Relaxed surfaces of Pt2MoP7F24 (R3m)

Miller indices refer to the conventional cell with roughly a = 11.4 Å, c = 13.9 Å. A slab's termination, or an adsorbate's site, needn't be the most stable one. Unless it was free, the lattice is the bulk crystal's, which may come from another functional.

A (01-12) slab (48 F, 2 Mo, 14 P and 4 Pt atoms, net moment 6 μB), relaxed in r2SCAN+rVV10 with the first 24 atoms held:
68
Lattice="8.0201 0 0 0 11.5348 0 0 0 25.7332" pbc="T T F"
F 2.073 2.789 11.329
F 6.036 2.894 11.346
F 2.228 5.767 11.334
F 6.036 8.641 11.346
F 2.073 8.746 11.329
F 5.913 0 11.721
P 4.363 0 11.852
Mo 0.598 5.767 12.218
F 0.268 1.168 12.875
F 4.219 1.178 12.858
F 7.949 4.169 12.877
F 4.288 4.587 12.856
F 4.288 6.948 12.856
F 7.949 7.366 12.877
F 0.268 10.366 12.875
F 4.219 10.357 12.858
P 0.335 0 13.906
P 4.286 5.767 13.868
F 1.873 0 14.139
F 5.809 5.767 14.204
F 1.764 2.832 14.55
F 1.764 8.703 14.55
F 5.779 2.913 14.559
F 5.779 8.622 14.559
F 4.28 1.177 7.195
F 4.28 10.358 7.195
F 0.507 4.6 7.285
F 0.507 6.935 7.285
P 4.401 0 8.206
P 0.6 5.767 8.312
F 5.949 0 8.369
F 2.135 5.767 8.534
F 2.009 2.911 8.974
F 6.043 2.857 8.987
F 2.009 8.624 8.974
F 6.043 8.678 8.987
Pt 7.082 5.767 9.92
Pt 3.118 0 10.027
F 0.332 1.745 10.125
P 1.887 1.841 10.101
F 4.377 4.035 10.115
F 4.377 7.5 10.115
P 1.887 9.693 10.101
F 0.332 9.79 10.125
P 5.93 3.889 10.155
P 5.93 7.646 10.155
Pt 6.802 0 15.48
Pt 2.855 5.767 15.571
F 4.099 1.753 15.713
P 5.653 1.88 15.718
P 1.624 3.917 15.656
F 0.073 4.029 15.697
F 0.073 7.506 15.697
P 1.624 7.618 15.656
P 5.653 9.655 15.718
F 4.099 9.782 15.713
F 2.027 0 16.932
F 5.78 2.861 16.918
F 1.791 2.984 16.896
F 1.791 8.55 16.896
F 5.78 8.674 16.918
F 5.652 5.767 17.301
P 4.104 5.767 17.426
Mo 0.352 0 17.727
F 3.947 4.592 18.431
F 3.947 6.943 18.431
F 7.721 1.575 18.457
F 7.721 9.96 18.457

A (12-32) slab (96 F, 4 Mo, 28 P and 8 Pt atoms, net moment 12 μB), relaxed in r2SCAN+rVV10 with the first 70 atoms held:
136
Lattice="11.1462 0 0 -0.3954 14.0434 0 0 0 30.337" pbc="T T F"
P 10.474 0.486 11.802
P 10.216 7.473 11.793
F 7.521 3.596 12.266
F 1.929 4.141 12.299
F 7.29 11.122 12.255
F 1.712 11.158 12.313
F 10.323 3.624 12.582
F 10.121 10.667 12.594
F 2.983 13.032 12.942
F 6.071 13.022 12.927
F 3.113 6.051 13
F 5.867 6.175 13.178
F 1.948 1.484 13.733
Pt 9.791 13.635 13.81
F 4.75 1.77 13.869
P 10.216 4.424 13.91
Pt 10.063 6.645 13.856
F 4.548 8.795 13.893
P 10.079 11.442 13.947
F 1.717 8.319 14.201
F 7.502 1.324 14.255
F 7.285 8.361 14.256
F 3.528 3.675 14.543
F 9.101 3.59 14.602
F 0.295 3.796 14.641
F 8.912 10.633 14.593
F 3.339 10.681 14.56
F 5.869 3.639 14.749
F 0.118 10.721 14.651
F 5.691 10.704 14.663
P 0.705 7.405 14.95
P 8.529 0.432 15.019
P 8.296 7.418 14.969
P 4.643 2.735 15.083
P 4.506 9.793 15.092
Mo 1.256 0.534 15.166
F 1.717 6.384 15.545
F 7.285 6.421 15.603
F 1.552 12.902 15.556
F 7.107 13.448 15.588
F 4.548 5.93 15.883
F 4.355 12.93 15.871
F 0.498 8.285 16.217
F 8.556 8.295 16.231
F 8.686 1.314 16.29
F 0.294 1.438 16.468
F 7.125 10.79 17.022
Pt 4.49 1.908 17.145
Pt 4.218 8.898 17.1
F 10.121 4.058 17.183
P 4.506 6.704 17.237
F 9.928 11.076 17.159
P 4.248 13.73 17.2
F 1.712 3.624 17.546
F 7.29 3.582 17.491
F 1.534 10.63 17.545
F 8.912 5.944 17.85
F 8.706 12.981 17.833
F 3.339 5.896 17.883
F 5.691 5.984 17.941
F 3.133 12.896 17.892
F 5.473 13.102 17.931
F 0.118 5.967 17.953
F -0.1 12.946 18.039
P 6.278 2.668 18.24
P 2.723 2.681 18.259
P 2.56 9.738 18.309
P 10.079 5.056 18.382
P 9.821 12.042 18.373
Mo 6.434 9.84 18.456
F 4.411 11.065 7.325
F 5.605 4.302 7.431
F 3.773 5.726 7.786
F 5.711 12.923 7.957
F 3.36 13.058 8.003
F 5.96 6.457 8.287
P 5.041 5.235 8.544
P 4.495 12.106 8.479
F 4.165 8.414 9.236
F 5.133 1.409 9.258
F 7.596 6.165 10.445
Pt 4.64 4.334 10.536
P 4.965 2.142 10.628
F 10.346 6.512 10.582
P 4.403 9.164 10.583
Pt 4.491 11.381 10.584
F 10.125 13.527 10.61
F 7.301 13.05 10.916
F 1.945 6.045 10.952
F 1.7 13.074 10.963
F 5.612 8.314 11.089
F 3.776 1.285 11.161
F 9.309 1.373 11.271
F 9.095 8.401 11.252
F 0.517 1.393 11.388
F 6.118 1.429 11.388
F 3.283 8.467 11.41
F 0.29 8.387 11.484
P 2.968 5.16 11.733
P 6.275 12.139 11.657
P 2.729 12.154 11.682
Mo 6.846 5.276 11.887
F 7.288 1.648 18.844
F 1.718 1.686 18.908
F 7.118 8.172 18.889
F 1.54 8.712 18.892
F 9.921 8.17 19.213
F 10.107 1.142 19.302
F 6.073 3.544 19.511
F 2.986 3.557 19.523
F 2.721 10.618 19.582
F 5.467 10.734 19.761
F 1.609 6.121 20.285
Pt 9.783 4.174 20.392
Pt 9.661 11.222 20.435
P 9.824 9.007 20.52
P 10.088 1.991 20.609
F 1.306 12.922 20.78
F 7.063 5.872 20.939
F 6.864 12.927 20.882
F 8.948 1.207 21.335
F 0.147 1.324 21.328
F 8.727 8.179 21.251
F -0.087 8.398 21.256
P 0.303 12.002 21.529
P 8.132 4.989 21.644
P 7.885 11.972 21.56
Mo 0.857 5.156 21.679
F 1.605 3.525 22.142
F 1.315 10.983 22.123
F 7.161 3.926 22.245
F 6.894 10.952 22.187
F 8.163 12.811 22.841
F 0.087 12.869 22.799
F 8.344 5.842 22.921
F -0.035 6.059 23.029

A (10-14) slab (96 F, 4 Mo, 28 P and 8 Pt atoms, net moment 12 μB), relaxed in r2SCAN+rVV10 with the first 68 atoms held:
136
Lattice="11.5348 0 0 0 14.049 0 0 0 29.5249" pbc="T T F"
P 1.856 6.867 11.678
P 9.679 6.867 11.678
P 1.88 13.857 11.735
P 9.655 13.857 11.735
F 4.169 3.463 11.821
F 7.366 3.463 11.821
Mo 5.767 4.394 11.949
F 4.59 10.674 12.031
F 6.945 10.674 12.031
F 1.168 3.671 12.088
F 10.366 3.671 12.088
F 1.181 10.717 12.085
F 10.354 10.717 12.085
Pt 0 0.695 12.507
F 2.873 12.98 12.549
F 8.662 12.98 12.549
F 2.789 5.998 12.575
F 8.746 5.998 12.575
Pt 0 7.689 12.595
F 5.767 6.088 12.702
P 0 9.914 12.701
F 5.767 12.608 12.68
P 0 2.896 12.771
F 4.013 1.318 13.645
F 7.522 1.318 13.645
F 4.023 8.358 13.661
F 7.512 8.358 13.661
F 0 3.649 14.132
F 0 10.577 14.112
F 2.832 3.257 14.296
F 8.703 3.257 14.296
F 2.854 10.277 14.305
F 8.68 10.277 14.305
P 0 6.98 14.709
P 3.912 2.289 14.856
P 7.623 2.289 14.856
P 3.887 9.279 14.913
P 7.647 9.279 14.913
F 1.598 12.934 14.999
F 9.937 12.934 14.999
Mo 0 13.864 15.127
F 1.178 6.095 15.209
F 10.357 6.095 15.209
F 4.587 6.138 15.263
F 6.948 6.138 15.263
F 4.599 13.142 15.266
F 6.936 13.142 15.266
F 2.894 8.401 15.726
F 8.641 8.401 15.726
Pt 5.767 10.165 15.684
F 2.979 1.419 15.753
F 8.556 1.419 15.753
Pt 5.767 3.111 15.773
F 0 1.509 15.88
P 5.767 5.336 15.878
F 0 8.029 15.858
P 5.767 12.366 15.949
F 1.744 3.78 16.839
F 9.79 3.78 16.839
F 1.755 10.789 16.823
F 9.78 10.789 16.823
F 5.767 5.998 17.289
F 5.767 13.119 17.309
F 2.913 5.699 17.482
F 8.622 5.699 17.482
F 2.935 12.727 17.473
F 8.599 12.727 17.473
P 5.767 2.402 17.887
F 4.112 10.595 7.136
F 7.423 10.595 7.136
F 4.029 3.497 7.249
F 7.506 3.497 7.249
F 2.934 12.52 7.795
F 8.601 12.52 7.795
F 2.859 5.395 7.936
F 8.676 5.395 7.936
P 3.948 11.5 8.391
P 7.587 11.5 8.391
P 3.884 4.379 8.525
P 7.651 4.379 8.525
F 4.593 1.197 8.746
F 6.942 1.197 8.746
F 4.602 8.223 8.863
F 6.933 8.223 8.863
F 2.94 10.615 9.181
F 8.595 10.615 9.181
F 2.898 3.485 9.322
F 8.637 3.485 9.322
Pt 5.767 5.256 9.315
P 5.767 0.431 9.427
Pt 5.767 12.263 9.427
P 5.767 7.455 9.565
F 1.762 5.905 10.457
F 9.773 5.905 10.457
F 1.738 12.94 10.48
F 9.797 12.94 10.48
F 5.767 1.203 10.784
F 5.767 8.232 10.912
F 2.905 0.807 11.117
F 8.63 0.807 11.117
F 2.933 7.834 11.104
F 8.602 7.834 11.104
P 5.767 11.56 11.521
P 1.855 11.759 18.031
P 9.68 11.759 18.031
P 1.879 4.703 18.083
P 9.655 4.703 18.083
F 4.172 8.331 18.234
F 7.363 8.331 18.234
Mo 5.767 9.278 18.276
F 4.589 1.518 18.384
F 6.946 1.518 18.384
F 1.184 1.558 18.482
F 10.351 1.558 18.482
F 1.172 8.584 18.564
F 10.363 8.584 18.564
F 2.87 3.838 18.911
F 8.665 3.838 18.911
Pt 0 5.583 18.857
F 2.795 10.901 18.931
F 8.74 10.901 18.931
F 5.767 3.451 19.033
Pt 0 12.572 18.954
P 0 0.741 19.074
F 5.767 10.95 19.081
P 0 7.773 19.197
F 0 1.385 20.498
F 0 8.448 20.599
P 0 11.861 21.072
F 1.608 3.684 21.364
F 9.926 3.684 21.364
Mo 0 4.605 21.419
F 1.18 10.985 21.576
F 10.355 10.985 21.576
F 0 12.919 22.212
F 0 6.244 22.285

A (11-23) slab (72 F, 3 Mo, 21 P and 6 Pt atoms, net moment 9 μB), relaxed in r2SCAN+rVV10 with the first 61 atoms held:
102
Lattice="8.0201 0 0 0.2748 18.1756 0 0 0 29.5809" pbc="T T F"
F 6.188 1.584 11.87
Pt 7.353 7.625 11.924
F 2.313 10.608 11.897
F 6.328 10.683 11.931
P 4.637 1.544 11.994
P 4.836 13.612 12.147
F 2.347 4.359 12.35
F 6.31 4.454 12.399
F 6.358 13.509 12.467
F 0.542 0.118 12.61
F 4.494 0.114 12.591
F 4.648 9.225 12.646
P 6.201 9.344 12.72
F 0.542 2.343 13.326
F 4.494 2.357 13.313
F 2.503 7.193 13.268
P 2.167 11.297 13.284
F 0.616 11.383 13.344
F 6.328 16.117 13.679
F 2.313 16.197 13.695
Pt 3.395 13.091 13.764
P 0.61 0.915 13.95
Mo 0.873 6.922 14.109
F 2.148 0.843 14.172
F 0.204 5.199 14.247
F 6.31 9.924 14.159
F 2.347 10.03 14.175
F 4.563 5.603 14.355
F 0.616 14.724 14.418
P 2.167 14.83 14.42
F 4.563 7.85 15.078
P 6.201 16.745 15.101
F 4.648 16.884 15.11
F 0.204 8.242 15.226
F 2.039 3.413 15.43
F 6.188 12.564 15.402
Pt 7.078 0.43 15.457
F 6.053 3.488 15.463
P 4.637 12.524 15.527
P 4.561 6.417 15.68
F 2.347 15.339 15.883
F 6.31 15.434 15.932
F 6.083 6.314 15.999
F 0.542 11.099 16.143
F 4.494 11.095 16.124
F 4.373 2.03 16.179
P 5.926 2.149 16.253
P 1.892 4.102 16.816
F 4.494 13.337 16.845
F 2.503 18.173 16.8
F 0.341 4.188 16.876
F 0.542 13.323 16.859
F 6.053 8.922 17.212
F 2.039 9.002 17.228
Pt 3.12 5.896 17.296
P 0.61 11.895 17.482
Mo 0.873 17.903 17.641
F 6.036 2.729 17.691
F 2.073 2.835 17.707
F 2.148 11.824 17.704
F 8.224 16.179 17.779
F 4.586 1.821 7.214
F 4.642 4.062 7.926
F 2.459 18.021 8.211
P 4.709 2.633 8.537
F 6.253 2.533 8.714
F 0.773 7.323 9.057
P 2.079 0.411 9.658
F 0.533 0.587 9.714
F 0.782 9.545 9.777
F 6.322 5.138 10.142
F 2.285 5.203 10.15
Pt 3.392 2.107 10.252
P 0.871 8.117 10.394
F 2.458 17.237 10.428
F 2.406 8.044 10.6
F 4.827 12.812 10.812
F 0.611 3.735 10.879
P 2.166 3.837 10.89
F 4.826 15.044 11.536
P 6.204 5.764 11.569
F 4.651 5.913 11.572
P 1.895 7.631 17.947
F 0.342 7.521 17.962
P 5.912 9.567 18.624
F 4.358 9.699 18.634
F 7.98 0.994 18.835
F 5.916 5.374 18.949
Pt 7.068 11.421 18.978
P 4.369 5.33 19.066
F 6.083 14.506 19.057
F 2.072 8.139 19.413
F 6.015 8.269 19.476
F 4.215 3.903 19.661
F 4.399 13.063 19.823
P 5.953 13.154 19.819
F 2.286 10.949 20.345
F 4.207 6.141 20.381
Mo 0.615 10.649 21.093
F 7.991 8.921 21.291
F 6.155 13.685 21.264
F 8.022 11.911 22.303

A (0001) slab (72 F, 3 Mo, 21 P and 6 Pt atoms, net moment 9 μB), relaxed in r2SCAN+rVV10 with the first 57 atoms held:
102
Lattice="11.5348 0 0 5.7674 9.9894 0 0 0 30.1745" pbc="T T F"
F 9.79 4.303 11.759
F 13.279 4.303 11.759
F 8.622 6.327 11.759
F 14.448 6.327 11.759
F 10.366 9.349 11.759
F 12.703 9.349 11.759
P 9.655 5.574 12.653
P 13.415 5.574 12.653
P 11.535 8.83 12.653
Pt 11.535 6.66 13.102
P 5.767 3.33 13.191
F 8.662 5.001 13.703
F 14.408 5.001 13.703
F 11.535 9.977 13.703
F 4.59 2.65 13.947
F 6.945 2.65 13.947
F 5.767 4.69 13.947
F 10.354 2.708 13.984
F 12.715 2.708 13.984
F 7.522 7.613 13.984
F 15.547 7.613 13.984
F 8.703 9.658 13.984
F 14.367 9.658 13.984
P 11.535 2.143 14.823
P 7.623 8.918 14.823
P 15.447 8.918 14.823
Pt 0 0 15.43
F 11.535 3.22 15.95
Mo 11.535 6.66 15.866
F 8.556 8.379 15.95
F 14.514 8.379 15.95
F 9.937 5.737 16.041
F 13.133 5.737 16.041
F 11.535 8.505 16.041
F 4.023 0.973 16.228
F 7.512 0.973 16.228
F 2.854 2.997 16.228
F 8.68 2.997 16.228
F 4.599 6.019 16.228
F 6.936 6.019 16.228
P 3.887 2.244 17.122
P 7.647 2.244 17.122
P 5.767 5.501 17.122
Pt 5.767 3.33 17.571
P 0 0 17.66
F 2.894 1.671 18.172
F 8.641 1.671 18.172
F 5.767 6.648 18.172
F 11.535 1.36 18.415
F 6.945 9.309 18.415
F 16.124 9.309 18.415
F 9.78 4.283 18.453
F 13.29 4.283 18.453
F 8.599 6.328 18.453
F 14.47 6.328 18.453
F 10.354 9.367 18.453
F 12.715 9.367 18.453
F 10.368 2.681 7.207
F 12.702 2.681 7.207
F 7.505 7.638 7.207
F 15.564 7.638 7.207
F 8.673 9.66 7.207
F 14.397 9.66 7.207
P 11.535 2.173 8.107
P 7.65 8.903 8.107
P 15.42 8.903 8.107
Pt 0 0 8.564
F 11.535 3.316 9.158
F 8.639 8.331 9.158
F 14.43 8.331 9.158
F 4.103 1.012 9.37
F 7.432 1.012 9.37
F 2.928 3.047 9.37
F 8.607 3.047 9.37
F 4.592 5.93 9.37
F 6.943 5.93 9.37
P 3.948 2.279 10.262
P 7.587 2.279 10.262
P 5.767 5.431 10.262
Pt 5.767 3.33 10.982
Mo 0 0 11.32
F 2.936 1.695 11.296
F 8.598 1.695 11.296
F 5.767 6.599 11.296
F 11.535 1.843 11.536
F 7.363 9.068 11.536
F 15.706 9.068 11.536
P 9.684 5.591 19.284
P 13.386 5.591 19.284
P 11.535 8.797 19.284
Pt 11.535 6.66 19.897
Mo 5.767 3.33 20.306
F 8.754 5.054 20.417
F 14.316 5.054 20.417
F 11.535 9.871 20.417
F 4.175 2.41 20.552
F 7.36 2.41 20.552
F 5.767 5.169 20.552
P 11.535 6.66 22.128
F 10.358 5.98 22.884
F 12.712 5.98 22.884
F 11.535 8.019 22.884

A (01-11) slab (96 F, 4 Mo, 28 P and 8 Pt atoms, net moment 12 μB), relaxed in r2SCAN+rVV10 with the first 71 atoms held:
136
Lattice="11.5348 0 0 -5.7674 16.7193 0 0 0 29.4011" pbc="T T F"
F 5.767 7.077 11.974
P 3.887 11.167 12.207
P 7.647 11.167 12.207
P 5.767 5.55 12.266
F 2.935 7.111 12.397
F 8.599 7.111 12.397
F 1.181 1.364 12.63
F 10.354 1.364 12.63
F 4.59 1.3 12.655
F 6.945 1.3 12.655
F 4.023 9.69 12.692
F 7.512 9.69 12.692
Pt 0 8.469 12.996
F -2.894 11.666 13.294
F 2.894 11.666 13.294
Mo 5.767 14.392 13.256
F 0 3.247 13.394
P -1.856 7.342 13.492
P 1.856 7.342 13.492
P 0 1.699 13.585
F 2.854 3.337 13.739
F 8.68 3.337 13.739
F 0 11.676 13.689
F -1.755 5.889 14.037
F 1.755 5.889 14.037
F -1.168 14.299 13.986
F 1.168 14.299 13.986
F -4.169 13.981 14.101
F 4.169 13.981 14.101
Pt 5.767 4.613 14.275
P 0 10.257 14.328
F 2.789 7.924 14.597
F 8.746 7.924 14.597
F 5.767 8.072 14.551
F 0 16.234 14.644
P 3.887 3.604 14.877
P 7.647 3.604 14.877
P 0 14.706 14.936
F -2.832 16.268 15.067
F 2.832 16.268 15.067
F -1.178 10.457 15.325
F 1.178 10.457 15.325
F 4.587 10.521 15.3
F 6.948 10.521 15.3
F 4.023 2.128 15.362
F 7.512 2.128 15.362
Pt 0 0.906 15.666
Mo 5.767 6.829 15.927
F 2.894 4.104 15.964
F 8.641 4.104 15.964
F 5.767 12.404 16.064
P -3.912 16.498 16.162
P 3.912 16.498 16.162
P 5.767 10.856 16.255
F 0 4.113 16.359
F -2.913 12.494 16.409
F 2.913 12.494 16.409
F -1.168 6.736 16.657
F 1.168 6.736 16.657
F -4.013 15.046 16.707
F 4.013 15.046 16.707
F 4.169 6.418 16.771
F 7.366 6.418 16.771
Pt 0 13.77 16.945
P 0 2.694 16.998
F 5.767 0.509 17.221
F 2.789 0.361 17.267
F 8.746 0.361 17.267
F 0 8.671 17.314
P -1.88 12.761 17.547
P 1.88 12.761 17.547
F -1.177 16.151 7.305
F 1.177 16.151 7.305
F 5.767 1.397 7.845
P 0 16.605 8.216
F 4.6 12.613 8.629
F 6.935 12.613 8.629
F 5.767 14.571 9.242
P 5.767 13.053 9.562
F -2.857 14.589 9.656
F 2.857 14.589 9.656
F -1.176 8.629 9.943
F 1.176 8.629 9.943
Pt 0 16.019 10.362
F 0 10.592 10.498
P -1.831 14.846 10.801
P 1.831 14.846 10.801
P 0 9.077 10.859
F 5.767 2.518 11.024
F -2.858 10.884 11.066
F 2.858 10.884 11.066
F 4.597 5.136 11.324
F 6.938 5.136 11.324
F -1.703 13.381 11.311
F 1.703 13.381 11.311
Pt 5.767 12.167 11.601
P 5.767 1.093 11.657
F -2.838 15.369 11.871
F 2.838 15.369 11.871
F 5.767 15.619 11.867
P 0 7.142 17.605
F -2.831 8.691 17.787
F 2.831 8.691 17.787
F 1.174 2.891 18.001
F 10.361 2.891 18.001
F -1.751 11.293 18.055
F 1.751 11.293 18.055
Pt 5.767 10.083 18.341
F -2.864 13.276 18.636
F 2.864 13.276 18.636
Mo 0 15.964 18.575
P 3.925 8.949 18.86
P 7.609 8.949 18.86
F 5.767 13.303 19.018
F 2.936 4.871 19.165
F 8.599 4.871 19.165
F 4.049 7.505 19.429
F 7.486 7.505 19.429
F -1.579 15.609 19.478
F 1.579 15.609 19.478
Pt 0 6.189 19.603
P 5.767 11.889 19.662
F 0 9.739 19.875
F -3.003 9.53 19.976
F 3.003 9.53 19.976
P 1.87 5.176 20.257
P 9.665 5.176 20.257
F 4.592 12.081 20.659
F 6.942 12.081 20.659
F 1.705 3.721 20.796
F 9.83 3.721 20.796
Mo 0 8.429 21.19
F 2.814 5.714 21.365
F 8.72 5.714 21.365
F -1.573 8.076 22.104
F 1.573 8.076 22.104
